Relaxed structures: In0.4375Ga0.5625As/AlAs0.625Sb0.375 on In0.82Al0.18As(001)

Each layer is strained to the substrate's lattice, and an alloy is one quasirandom cell.

Bulk In0.4375Ga0.5625As, strained in its (001) plane (16 As, 9 Ga and 7 In atoms), relaxed in r2SCAN+rVV10:
32
Lattice="8.4994 0 0 0 8.4994 0 0 0 11.3359" pbc="T T T"
Ga 4.287 4.282 0.771
In 8.462 4.287 0.752
Ga 4.289 8.461 0.782
In 8.465 8.46 0.756
As 2.228 4.355 2.122
As 6.269 4.249 2.234
As 2.217 8.391 2.151
As 6.286 0.001 2.262
In 2.174 2.139 3.568
Ga 6.319 2.144 3.587
Ga 2.18 6.355 3.552
Ga 6.325 6.357 3.569
As 0.003 6.287 4.826
As 8.392 2.22 4.933
As 4.251 6.373 4.958
As 4.353 2.123 5.067
Ga 4.279 4.284 6.329
Ga 8.459 4.29 6.304
Ga 4.286 8.463 6.337
In 8.463 8.468 6.324
As 2.129 4.251 7.596
As 2.233 0.003 7.68
As 6.358 4.356 7.711
As 6.265 8.395 7.795
In 2.188 2.148 9.185
In 6.318 2.145 9.192
In 2.181 6.355 9.178
Ga 6.319 6.357 9.183
As 8.393 6.375 10.508
As 0.006 2.123 10.625
As 4.358 6.36 10.711
As 4.253 2.132 10.828

Bulk AlAs0.625Sb0.375, strained in its (001) plane (AlAs0.625Sb0.375), relaxed in r2SCAN+rVV10:
{"group": "Pm", "cell": {"a": 8.499, "b": 8.499, "c": 11.372, "beta": 90.0}, "sites": [["Al", "1a", 0.002, 0, 0.5567], ["Al", "1a", 0.0124, 0, 0.0729], ["Al", "1a", 0.4861, 0, 0.0687], ["Al", "1a", 0.4998, 0, 0.5428], ["Al", "1b", 0.0009, 0.5, 0.0826], ["Al", "1b", 0.0136, 0.5, 0.5655], ["Al", "1b", 0.4843, 0.5, 0.5521], ["Al", "1b", 0.4991, 0.5, 0.0778], ["Al", "2c", 0.2374, 0.2358, 0.8149], ["Al", "2c", 0.2478, 0.2486, 0.3143], ["Al", "2c", 0.7515, 0.2366, 0.3061], ["Al", "2c", 0.7643, 0.2494, 0.8046], ["As", "1a", 0.2452, 0, 0.9434], ["As", "1a", 0.2466, 0, 0.432], ["As", "1a", 0.7545, 0, 0.4327], ["As", "1b", 0.2445, 0.5, 0.4308], ["As", "2c", 0.0035, 0.2457, 0.1933], ["As", "2c", 0.0056, 0.2459, 0.6811], ["As", "2c", 0.4959, 0.2458, 0.1929], ["Sb", "1a", 0.7532, 0, 0.9429], ["Sb", "1b", 0.2461, 0.5, 0.9419], ["Sb", "1b", 0.753, 0.5, 0.4329], ["Sb", "1b", 0.7541, 0.5, 0.9426], ["Sb", "2c", 0.4963, 0.2457, 0.6835]]}

A superlattice of the two layers (24 Al, 41 As, 14 Ga, 10 In and 7 Sb atoms), relaxed in r2SCAN:
96
Lattice="8.4994 0 0 0 8.4994 0 0 0 34.0658" pbc="T T T"
Ga 4.266 0.061 0.731
Ga 4.265 4.186 0.705
In 8.478 4.255 0.667
In 8.478 8.492 0.658
As 2.22 4.312 2.087
As 2.202 8.428 2.115
As 6.293 0.021 2.186
As 6.272 4.227 2.157
Ga 2.181 6.353 3.489
Ga 6.321 6.356 3.498
In 2.154 2.137 3.581
Ga 6.333 2.143 3.554
As 8.498 6.287 4.784
As 8.38 2.217 4.944
As 4.253 6.373 4.915
As 4.361 2.121 5.044
Ga 4.282 4.287 6.315
Ga 8.457 4.298 6.294
Ga 4.29 8.458 6.327
In 8.461 8.455 6.324
As 2.131 4.255 7.599
As 2.237 0 7.688
As 6.356 4.36 7.717
As 6.263 8.391 7.807
In 6.318 2.148 9.214
In 2.193 2.151 9.205
In 2.185 6.352 9.201
Ga 6.317 6.353 9.207
As 8.393 6.373 10.54
As 0.008 2.124 10.659
As 4.361 6.352 10.749
As 4.255 2.14 10.872
In 8.461 4.289 12.135
In 8.461 8.457 12.137
Ga 4.291 4.288 12.183
Ga 4.291 8.456 12.161
As 2.216 4.369 13.535
As 2.22 8.376 13.533
As 6.286 4.253 13.659
As 6.28 8.493 13.656
In 2.172 2.125 14.94
Ga 6.322 2.127 15.003
Ga 2.165 6.369 14.991
Ga 6.338 6.369 15.016
As 0.005 6.368 16.33
As 8.415 2.129 16.351
As 4.247 6.367 16.413
As 4.33 2.131 16.477
Al 8.483 0.011 17.661
Al 8.483 4.239 17.689
Al 4.264 8.485 17.743
Al 4.264 4.264 17.775
As 2.096 0.015 19.012
As 6.403 8.495 19.046
As 2.096 4.234 19.064
As 6.404 4.251 19.097
Al 2.109 2.098 20.416
Al 6.391 2.098 20.423
Al 2.027 6.399 20.358
Al 6.474 6.398 20.394
As 0.003 2.089 21.78
As 4.248 2.072 21.767
As 0.01 6.42 21.804
Sb 4.242 6.406 21.84
Al 0.004 4.245 23.057
Al 0.004 0.02 23.225
Al 4.247 4.105 23.175
Al 4.247 0.124 23.334
As 2.086 0.053 24.655
As 6.415 0.051 24.651
Sb 2.083 4.215 24.678
Sb 6.417 4.217 24.673
Al 2.114 6.499 26.066
Al 6.386 6.499 26.065
Al 1.997 2.017 26.185
Al 6.503 2.017 26.184
Sb 4.249 2.084 27.62
Sb 4.25 6.417 27.634
As 0.002 2.076 27.666
Sb 0.001 6.408 27.664
Al 0.003 4.127 29.096
Al 4.249 0.013 29.243
Al 0.003 0.11 29.171
Al 4.249 4.237 29.159
As 2.109 0.037 30.549
As 6.392 0.044 30.537
As 2.112 4.208 30.495
As 6.389 4.202 30.483
Al 2.037 6.364 31.805
Al 6.467 6.364 31.773
Al 2.152 2.131 31.932
Al 6.348 2.131 31.929
As -0.001 2.131 33.186
As 8.486 6.366 33.158
As 4.251 2.123 33.35
Sb 4.271 6.374 33.276
